Relaxed surfaces of Pd7Au5 (C2/m)

Miller indices refer to the conventional cell with roughly a = 8.9 Å, b = 4.0 Å, c = 11.3 Å, beta = 108.4°. A slab's termination, or an adsorbate's site, needn't be the most stable one. Unless it was free, the lattice is the bulk crystal's, which may come from another functional.

A (310) slab (25 Au and 35 Pd atoms), relaxed in r2SCAN:
60
Lattice="7.4676 0 0 2.1711 11.1205 0 0 0 23.5421" pbc="T T F"
Au 2.154 2.461 7.096
Au 4.829 3.4 7.098
Au 5.387 6.186 7.113
Au 5.922 8.963 7.109
Au 8.599 9.909 7.106
Pd 4.304 0.635 7.181
Pd 6.975 1.548 7.188
Pd 7.505 4.338 7.181
Pd 2.695 5.278 7.177
Pd 8.071 7.104 7.192
Pd 3.256 8.035 7.192
Pd 3.789 10.829 7.183
Pd 4.323 4.959 9.45
Pd 5.908 0.326 9.466
Pd 1.113 1.25 9.474
Pd 3.775 2.166 9.464
Au 6.434 3.079 9.464
Au 1.645 4.021 9.463
Pd 6.977 5.895 9.459
Au 2.191 6.804 9.486
Pd 4.872 7.714 9.467
Pd 7.53 8.654 9.461
Au 2.732 9.584 9.475
Au 5.414 10.527 9.464
Au 0.053 0.028 11.779
Pd 2.717 0.952 11.762
Pd 5.387 1.864 11.771
Pd 0.589 2.776 11.78
Au 3.252 3.7 11.763
Au 5.924 4.646 11.765
Pd 1.127 5.579 11.774
Pd 3.801 6.509 11.756
Au 6.472 7.424 11.771
Pd 1.675 8.339 11.786
Pd 4.35 9.27 11.769
Au 7.02 10.203 11.777
Au 4.339 0.649 14.079
Pd 6.998 1.563 14.078
Pd 2.193 2.479 14.068
Pd 4.865 3.402 14.076
Au 7.53 4.322 14.078
Au 2.745 5.265 14.067
Pd 5.415 6.195 14.081
Pd 8.073 7.134 14.075
Au 3.286 8.045 14.056
Pd 5.967 8.954 14.084
Pd 8.621 9.89 14.092
Au 3.832 10.828 14.079
Au 5.944 0.328 16.444
Au 1.152 1.267 16.446
Pd 3.798 2.18 16.354
Pd 6.47 3.094 16.361
Pd 1.688 4.02 16.359
Au 4.345 4.939 16.436
Au 7.022 5.885 16.434
Pd 2.221 6.814 16.351
Pd 4.873 7.744 16.351
Au 7.557 8.662 16.429
Pd 2.782 9.571 16.365
Pd 5.439 10.51 16.361

A (11-4) slab (25 Au and 35 Pd atoms), relaxed in r2SCAN:
60
Lattice="4.9065 0 0 -0.0498 16.9288 0 0 0 23.5446" pbc="T T F"
Au 2.408 4.198 7.102
Au 4.867 5.633 7.115
Au 4.836 11.254 7.091
Au 2.375 12.674 7.099
Au 4.818 16.886 7.114
Pd 2.42 1.371 7.181
Pd 4.873 2.794 7.18
Pd 2.411 7.036 7.19
Pd 4.858 8.434 7.197
Pd 2.398 9.838 7.177
Pd 4.835 14.082 7.179
Pd 2.37 15.495 7.19
Au 0.791 1.385 9.473
Au 3.245 2.814 9.481
Pd 0.786 4.23 9.47
Pd 3.236 5.621 9.457
Pd 0.771 7.015 9.461
Au 3.208 8.439 9.468
Au 0.755 9.867 9.473
Pd 3.215 11.279 9.463
Pd 0.754 12.692 9.466
Au 3.208 14.085 9.463
Pd 0.759 15.493 9.462
Pd 3.203 16.902 9.47
Au 1.631 0.001 11.793
Pd 4.07 1.412 11.791
Pd 1.615 2.813 11.772
Pd 4.066 4.213 11.754
Au 1.598 5.624 11.751
Au 4.049 7.049 11.773
Pd 1.594 8.463 11.785
Pd 4.036 9.885 11.79
Au 1.59 11.277 11.772
Pd 4.05 12.669 11.754
Pd 1.586 14.092 11.759
Au 4.037 15.505 11.771
Pd 4.9 0.005 14.088
Pd 2.444 1.396 14.075
Au 4.891 2.812 14.063
Au 2.439 4.24 14.072
Pd 4.883 5.652 14.075
Pd 2.421 7.062 14.082
Au 4.878 8.469 14.081
Pd 2.426 9.862 14.079
Pd 4.871 11.275 14.081
Au 2.425 12.687 14.072
Au -0.029 14.115 14.077
Pd 2.409 15.539 14.083
Pd 3.228 14.12 16.347
Au 0.822 1.428 16.442
Pd 3.263 2.831 16.365
Pd 0.81 4.254 16.363
Au 3.268 5.668 16.431
Pd 0.809 7.059 16.355
Pd 3.251 8.472 16.365
Au 0.805 9.88 16.446
Pd 0.781 12.716 16.367
Pd 0.769 15.518 16.355
Au 3.219 16.921 16.429
Au 3.25 11.301 16.454

A (001) slab (5 Au and 7 Pd atoms), relaxed in r2SCAN with the first 4 atoms held:
12
Lattice="3.9806 0 0 -1.9903 4.4847 0 0 0 24.1019" pbc="T T F"
Pd 1.99 0.001 10.699
Pd 0 1.788 11.602
Au 1.99 3.588 12.502
Au 1.99 0.902 13.419
Au 1.99 1.732 7.243
Pd 0 3.515 8.034
Pd 0 0.794 8.888
Au 1.99 2.662 9.846
Pd 0 2.69 14.269
Pd 0 0.049 15.245
Pd 1.99 1.789 16.075
Au 0 3.539 16.844

A (010) slab (30 Au and 42 Pd atoms), relaxed in r2SCAN:
72
Lattice="8.9694 0 0 3.6151 10.7383 0 0 0 24.2315" pbc="T T F"
Au 3.582 1.773 7.116
Au 9.862 2.681 7.134
Au 1.808 5.369 7.14
Au 2.723 8.057 7.134
Au 9.003 8.966 7.116
Pd 0 0 7.181
Pd 6.268 0.892 7.196
Pd 7.195 3.593 7.195
Pd 4.521 4.49 7.19
Pd 8.064 6.248 7.19
Pd 5.39 7.146 7.195
Pd 6.317 9.846 7.196
Pd 4.485 0 9.13
Pd 1.802 0.887 9.126
Au 8.069 1.771 9.137
Au 5.376 2.685 9.134
Pd 2.698 3.583 9.114
Pd 8.975 4.488 9.128
Pd 3.61 6.25 9.128
Pd 9.887 7.156 9.114
Au 7.209 8.053 9.134
Au 4.516 8.967 9.137
Pd 10.782 9.851 9.126
Au 6.292 5.369 9.161
Pd 0 0 11.12
Pd 6.281 0.88 11.124
Au 3.582 1.772 11.12
Au 9.868 2.687 11.119
Pd 7.185 3.586 11.129
Pd 4.482 4.49 11.125
Au 1.808 5.369 11.114
Pd 8.102 6.249 11.125
Pd 5.399 7.152 11.129
Au 2.717 8.052 11.119
Au 9.002 8.966 11.12
Pd 6.304 9.859 11.124
Pd 4.485 0 13.111
Pd 1.796 0.88 13.107
Au 8.067 1.772 13.111
Au 5.383 2.687 13.112
Pd 2.7 3.586 13.102
Pd 8.967 4.49 13.107
Au 6.292 5.369 13.118
Pd 3.617 6.249 13.107
Pd 9.884 7.152 13.102
Au 7.201 8.052 13.112
Au 4.518 8.966 13.111
Pd 10.789 9.859 13.107
Pd 0 0 15.101
Pd 6.287 0.887 15.105
Au 3.584 1.771 15.094
Au 9.861 2.685 15.097
Pd 7.183 3.583 15.118
Pd 4.49 4.488 15.104
Au 1.808 5.369 15.071
Pd 8.094 6.25 15.104
Pd 5.402 7.156 15.118
Au 2.724 8.053 15.097
Au 9.001 8.967 15.094
Pd 6.297 9.851 15.105
Pd 1.783 0.892 17.035
Pd 2.71 3.593 17.036
Pd 9.005 4.49 17.041
Pd 3.579 6.248 17.041
Pd 9.875 7.146 17.036
Pd 10.801 9.846 17.035
Pd 4.485 0 17.05
Au 8.067 1.773 17.116
Au 5.377 2.681 17.098
Au 6.292 5.369 17.092
Au 7.207 8.057 17.098
Au 4.518 8.966 17.116
